Ag2HfBr5Cl (Cm)

Ag2HfBr5Cl was modelled from Ag2HfCl6 (P-31m; itself a constructed crystal) by replacing 83.3% of the Cl by Br in an ordered pattern.

How was it computed?
The geometry is from HSE06+D3 (VASP, 450 eV cutoff) under symmetry constraints. Values from r2SCAN+D3(BJ) (our DFT code), the machine-learned potential PET-OMAD-S+D3(BJ) and r2SCAN+rVV10 (our DFT code) follow a separate relaxation.

Computing times, on virtual CPUs of a shared AMD EPYC server
Method | k-points | One run
HSE06+D3 (VASP) | 2×2×2 | not given
r2SCAN+D3(BJ) (our DFT code) | 4×4×4 | 88 s on 1 CPU
r2SCAN+rVV10 (our DFT code) | 4×4×4 | 55 s on 1 CPU
HSE06+BSE (VASP) | 4×4×4 | not given
PET-OMAD-S+D3(BJ) | n/a | under 1 s on 1 CPU
One run is the wall time to compute the 9-atom cell from scratch, at fixed geometry with those k-points, plus any analysis of its bands, orbitals and charges, which differs between methods. Semilocal runs correct the energies, forces and stresses of HSE06+D3 (VASP) for a coarse k-mesh, and a single run's time leaves them out. The time of a method with +BSE in its name includes its semilocal bands and screening, but not the run whose gap it borrows.

The formation energy's elemental references include the Br2 molecule. HSE06+D3 (VASP): In tests on layered crystals, this functional mostly had a layer's own lattice within 1%, but put the layers 2 to 3% too far apart. The HSE06+D3 k-mesh is coarse, which can put its gap about 0.1 eV off.

Where are the atoms?
The crystal is monoclinic, Cm (No. 8), with a = 6.883 Å, b = 12.212 Å, c = 6.371 Å, β = 91.5°. Its sites are Br 4b (0.340, 0.3524, 0.760), 4b (0.160, 0.1523, 0.246), 2a (0.299, 0, 0.766); Cl 2a (0.717, 0, 0.231); Ag 4b (0.495, 0.1703, 0.988); Hf 2a (0.996, 0, 0.014). Hf has 5 Br at 2.61 to 2.65 and 1 Cl at 2.40 Å; Ag has 5 Br at 2.83 to 2.93 and 1 Cl at 2.99 Å.

What is known of its stability?
At 0 K, HSE06+D3 finds a vibration that is very soft or unstable.

What does the calculation predict?
Property | HSE06+D3 | r2SCAN+D3(BJ) | PET-OMAD-S+D3(BJ) | r2SCAN+rVV10
Band gap (eV) | 3.36 | 2.43 | n/a | 2.40
Formation energy (eV/atom) | n/a | −1.290 | −1.127 | −1.307
Volume per atom (Å³) | 29.74 | 28.45 | 25.68 | 28.16
Bulk modulus (GPa) | n/a | n/a | 24 | n/a

In HSE06+D3 the gap is indirect; the conduction edge is mainly Hf d and Ag s. Excitons were added by the Bethe-Salpeter equation (HSE06+BSE, in VASP), on r2SCAN bands moved rigidly to the gap of HSE06+D3. In tests, such excitons' binding energies lay 10 to 90% above those of published calculations. The ions are held still. In a polar crystal their screening weakens the real binding, at times severalfold if it is well under 1 eV. HSE06's gap is often 1 to 3 eV too narrow in a wide-gap crystal, and about 1 eV in a thin film, which puts the excitons too low by as much, and an index up to 15% too high. In HSE06+BSE, the lowest direct exciton's binding energy is 1.02 eV and the lowest bright exciton's energy is 2.44 eV. The binding energy counts from the smallest direct gap, and that exciton is bright.